Relaxed crystal structures

TiO2 (Pnma), relaxed in r2SCAN:
{"group": "Pbnm", "cell": {"a": 4.887, "b": 9.403, "c": 2.959}, "sites": [["Ti", "4c", 0.9133, 0.1365, 0.25], ["O", "4c", 0.6215, 0.2648, 0.25], ["O", "4c", 0.2074, 0.9736, 0.25]]}

TiO2 (Pnma), relaxed in revTPSS:
{"group": "Pbnm", "cell": {"a": 4.933, "b": 9.441, "c": 2.964}, "sites": [["Ti", "4c", 0.9278, 0.1369, 0.25], ["O", "4c", 0.6344, 0.2666, 0.25], ["O", "4c", 0.2046, 0.9717, 0.25]]}

HeTi8O16 (Cm), relaxed in r2SCAN:
{"group": "Cm", "cell": {"a": 10.106, "b": 5.922, "c": 9.339, "beta": 89.33}, "sites": [["He", "2a", 0.2822, 0, 0.9146], ["Ti", "2a", 0.4605, 0, 0.1422], ["Ti", "2a", 0.9586, 0, 0.1388], ["Ti", "2a", 0.2889, 0, 0.6345], ["Ti", "2a", 0.7858, 0, 0.6393], ["Ti", "4b", 0.0345, 0.2514, 0.8586], ["Ti", "4b", 0.2074, 0.251, 0.3615], ["O", "2a", 0.3121, 0, 0.2654], ["O", "2a", 0.8101, 0, 0.2647], ["O", "2a", 0.4409, 0, 0.754], ["O", "2a", 0.9312, 0, 0.7625], ["O", "2a", 0.0875, 0, 0.9709], ["O", "2a", 0.5951, 0, 0.9687], ["O", "2a", 0.1491, 0, 0.4737], ["O", "2a", 0.6472, 0, 0.4733], ["O", "4b", 0.1841, 0.2477, 0.7366], ["O", "4b", 0.0626, 0.2494, 0.2375], ["O", "4b", 0.399, 0.2487, 0.0329], ["O", "4b", 0.3469, 0.2518, 0.5268]]}

TiO2 (Pnnm), relaxed in r2SCAN:
{"group": "Pnnm", "cell": {"a": 4.812, "b": 14.676, "c": 2.97}, "sites": [["Ti", "2a", 0, 0, 0], ["Ti", "4g", 0.4501, 0.3239, 0], ["O", "4g", 0.68, 0.436, 0], ["O", "4g", 0.7751, 0.1117, 0], ["O", "4g", 0.1541, 0.2338, 0]]}

TiO2 (P21/m), relaxed in r2SCAN:
{"group": "P2_1/m", "cell": {"a": 4.88, "b": 2.967, "c": 14.466, "beta": 94}, "sites": [["Ti", "2e", 1.0069, 0.25, 0.088], ["Ti", "2e", 0.8629, 0.75, 0.2635], ["Ti", "2e", 0.3931, 0.25, 0.4113], ["O", "2e", 0.203, 0.25, 0.9822], ["O", "2e", 0.1453, 0.75, 0.1595], ["O", "2e", 0.7288, 0.25, 0.1912], ["O", "2e", 0.0819, 0.25, 0.3287], ["O", "2e", 0.5867, 0.75, 0.3464], ["O", "2e", 0.7112, 0.25, 0.5168]]}

TiO2 (Pnma), relaxed in r2SCAN:
{"group": "Pnma", "cell": {"a": 8.889, "b": 2.962, "c": 10.656}, "sites": [["Ti", "4c", 0.4078, 0.25, 0.0992], ["Ti", "4c", 0.4522, 0.25, 0.6195], ["O", "4c", 0.1997, 0.25, 0.1404], ["O", "4c", 0.1132, 0.25, 0.4869], ["O", "4c", 0.5289, 0.25, 0.7853], ["O", "4c", 0.4249, 0.25, 0.4279]]}

TiO2 (P21/m), relaxed in r2SCAN:
{"group": "P2_1/m", "cell": {"a": 4.886, "b": 2.971, "c": 19.458, "beta": 98.41}, "sites": [["Ti", "2e", 0.9237, 0.75, 0.0628], ["Ti", "2e", 0.9324, 0.25, 0.1938], ["Ti", "2e", 0.805, 0.75, 0.3233], ["Ti", "2e", 0.3685, 0.25, 0.4339], ["O", "2e", 0.2136, 0.75, 0.9938], ["O", "2e", 0.7229, 0.75, 0.1373], ["O", "2e", 0.1318, 0.25, 0.1193], ["O", "2e", 0.0768, 0.75, 0.2487], ["O", "2e", 0.6621, 0.25, 0.2679], ["O", "2e", 0.0357, 0.25, 0.3733], ["O", "2e", 0.5443, 0.75, 0.3844], ["O", "2e", 0.7149, 0.25, 0.5118]]}

TiO2 (Fd-3m), relaxed in r2SCAN:
{"group": "Fd-3m", "origin": 2, "cell": {"a": 8.358}, "sites": [["Ti", "16d", 0.5, 0.5, 0.5], ["O", "32e", 0.2658, 0.2658, 0.2658]]}

TiO2 (P41212), relaxed in r2SCAN:
{"group": "P4_12_12", "cell": {"a": 5.917, "c": 8.317}, "sites": [["Ti", "8b", 0.0453, 0.2492, 0.8581], ["O", "8b", 0.4744, 0.2695, 0.1174], ["O", "8b", 0.2684, 0.0358, 0.9003]]}

TiO2 (Cm), relaxed in r2SCAN:
{"group": "Cm", "cell": {"a": 33.923, "b": 2.968, "c": 4.881, "beta": 96.33}, "sites": [["Ti", "2a", 0, 0, 0.965], ["Ti", "2a", 0.5748, 0, 0.9465], ["Ti", "2a", 0.4263, 0, 0.0598], ["Ti", "2a", 0.1494, 0, 0.8235], ["Ti", "2a", 0.8514, 0, 0.1395], ["Ti", "2a", 0.7125, 0, 0.3709], ["Ti", "2a", 0.2884, 0, 0.5948], ["O", "2a", 0.0434, 0, 0.7494], ["O", "2a", 0.9582, 0, 0.2251], ["O", "2a", 0.5312, 0, 0.1579], ["O", "2a", 0.4683, 0, 0.8066], ["O", "2a", 0.1059, 0, 0.094], ["O", "2a", 0.895, 0, 0.8925], ["O", "2a", 0.618, 0, 0.6802], ["O", "2a", 0.3826, 0, 0.2994], ["O", "2a", 0.6775, 0, 0.0459], ["O", "2a", 0.3234, 0, 0.9238], ["O", "2a", 0.1846, 0, 0.5533], ["O", "2a", 0.8161, 0, 0.4154], ["O", "2a", 0.7576, 0, 0.6956], ["O", "2a", 0.2432, 0, 0.2716]]}

TiO2 (P-1), relaxed in r2SCAN:
{"group": "P-1", "cell": {"a": 4.856, "b": 5.933, "c": 12.11, "alpha": 82.96, "beta": 91.56, "gamma": 90}, "sites": [["Ti", "2i", 0.0364, 0.2484, 0.0049], ["Ti", "2i", 0.9219, 0.9478, 0.2139], ["Ti", "2i", 0.9228, 0.4451, 0.2135], ["Ti", "2i", 0.4337, 0.1524, 0.3928], ["Ti", "2i", 0.4309, 0.6517, 0.3916], ["O", "2i", 0.1704, 0.9772, 0.0829], ["O", "2i", 0.1703, 0.4812, 0.083], ["O", "2i", 0.7665, 0.2173, 0.1305], ["O", "2i", 0.7576, 0.7173, 0.1308], ["O", "2i", 0.1285, 0.1778, 0.2884], ["O", "2i", 0.1286, 0.6781, 0.288], ["O", "2i", 0.6326, 0.9207, 0.3181], ["O", "2i", 0.6324, 0.4203, 0.318], ["O", "2i", 0.705, 0.119, 0.5243], ["O", "2i", 0.7051, 0.6187, 0.5245]]}
